Relaxed structures: GaAs/Al0.25Ga0.75As0.9375Sb0.0625 on GaAs(001)

Each layer is strained to the substrate's lattice, and an alloy is one quasirandom cell.

A superlattice of the two layers (Al6As46Ga42Sb2), relaxed in r2SCAN:
96
Lattice="7.9917 0 0 0 7.9917 0 0 0 34.0995" pbc="T T T"
Ga 0.001 0 0.69
Ga 3.994 0 0.692
Ga 0.023 3.996 0.726
Ga 3.97 3.996 0.729
As 1.997 0 2.111
As 5.994 0 2.105
As 5.993 3.996 2.111
As 1.996 3.996 2.156
Ga 1.997 1.989 3.54
Ga 5.994 1.997 3.524
Ga 1.997 6.003 3.54
Ga 5.993 5.994 3.524
As 3.999 1.995 4.943
As 7.988 1.995 4.943
As 3.999 5.997 4.943
As 7.988 5.997 4.943
Ga 3.998 0 6.356
Ga 7.989 0 6.356
Ga 3.996 3.996 6.352
Ga 7.991 3.996 6.351
As 1.997 0 7.765
As 5.993 0 7.765
As 1.997 3.996 7.765
As 5.994 3.996 7.765
Ga 1.997 1.997 9.177
Ga 5.994 1.996 9.173
Ga 1.997 5.995 9.177
Ga 5.994 5.996 9.173
As 3.999 1.994 10.585
As 7.988 1.994 10.587
As 3.999 5.998 10.585
As 7.988 5.998 10.587
Ga -0.001 0 12.006
Ga 3.997 0 12.004
Ga 4.005 3.996 11.987
Ga 7.983 3.996 11.989
As 2 0 13.417
As 5.993 0 13.424
As 2 3.996 13.37
As 5.992 3.996 13.417
Ga 2.001 2.023 14.798
Ga 5.992 1.999 14.836
Ga 2.001 5.968 14.798
Ga 5.992 5.992 14.837
As 0.021 2.024 16.231
As 3.976 2.019 16.235
As 0.021 5.968 16.231
As 3.976 5.973 16.236
Al 0.106 0 17.586
Ga 3.908 0 17.61
Al 0.006 3.996 17.687
Ga 3.992 3.996 17.694
As 1.995 0 19.113
As 1.996 3.995 19.113
As 5.997 3.994 19.113
Sb 6 7.991 19.104
Ga 2 2.003 20.539
Ga 2 5.988 20.538
Ga 5.99 2.082 20.614
Ga 5.989 5.907 20.612
As 0.015 2.01 21.989
As 3.98 2.013 21.991
As 0.013 5.98 21.987
As 3.98 5.978 21.989
Ga 0.014 3.997 23.407
Ga 3.981 3.998 23.411
Al 0.001 7.989 23.39
Ga 3.997 7.99 23.392
As 1.997 0 24.812
As 5.995 0 24.812
As 1.999 3.991 24.813
As 5.992 3.997 24.813
Al 2 2.009 26.216
Ga 5.989 1.998 26.236
Ga 2.001 5.977 26.212
Ga 5.99 5.994 26.235
As 0.016 2.022 27.637
As 3.979 2.018 27.643
As 0.015 5.975 27.638
As 3.98 5.978 27.644
Al 0.099 0.002 28.998
Ga 3.915 0.002 29.023
Al 0.001 3.997 29.091
Ga 3.996 3.997 29.1
As 1.995 0.001 30.517
As 1.995 3.996 30.514
As 5.997 3.997 30.523
Sb 6 7.989 30.525
Ga 2 2.004 31.942
Ga 2 5.989 31.942
Ga 5.989 2.086 32.027
Ga 5.989 5.904 32.029
As 0.019 2.017 33.394
As 3.974 2.018 33.399
As 0.019 5.974 33.395
As 3.973 5.974 33.399
